Relaxed surfaces of SmRuGe (Pnma)

Miller indices refer to the conventional cell with roughly a = 7.2 Å, b = 4.4 Å, c = 7.3 Å. A slab's termination, or an adsorbate's site, needn't be the most stable one. Unless it was free, the lattice is the bulk crystal's, which may come from another functional.

A (101) slab (12 Ge, 12 Ru and 12 Sm atoms), relaxed in r2SCAN:
36
Lattice="4.5136 0 0 0 10.1199 0 0 0 28.965" pbc="T T F"
Sm 1.128 6.385 7.799
Sm 3.385 1.589 7.878
Ge 1.128 9.449 7.953
Ru 3.385 4.572 8.583
Ge 1.128 3.483 8.808
Ru 3.385 9.02 8.955
Ru 1.128 1.097 9.729
Ge 3.385 6.627 9.905
Ru 1.128 5.495 10.494
Ge 3.385 0.406 10.911
Sm 1.128 8.409 10.917
Sm 3.385 3.54 11.057
Sm 1.128 1.439 12.777
Ge 1.128 4.581 12.943
Sm 3.385 6.735 13.042
Ru 3.385 9.683 13.389
Ge 1.128 8.588 14.044
Ru 3.385 3.969 14.052
Ge 3.385 1.532 14.921
Ru 1.128 6.151 14.913
Ru 1.128 0.437 15.576
Sm 1.128 3.385 15.923
Ge 3.385 5.539 16.022
Sm 3.385 8.681 16.188
Sm 1.128 6.58 17.908
Sm 3.385 1.711 18.048
Ge 1.128 9.714 18.054
Ru 3.385 4.625 18.471
Ge 1.128 3.493 19.06
Ru 3.385 9.023 19.236
Ru 1.128 1.1 20.01
Ge 3.385 6.636 20.157
Ru 1.128 5.548 20.382
Ge 3.385 0.671 21.012
Sm 1.128 8.531 21.087
Sm 3.385 3.735 21.166
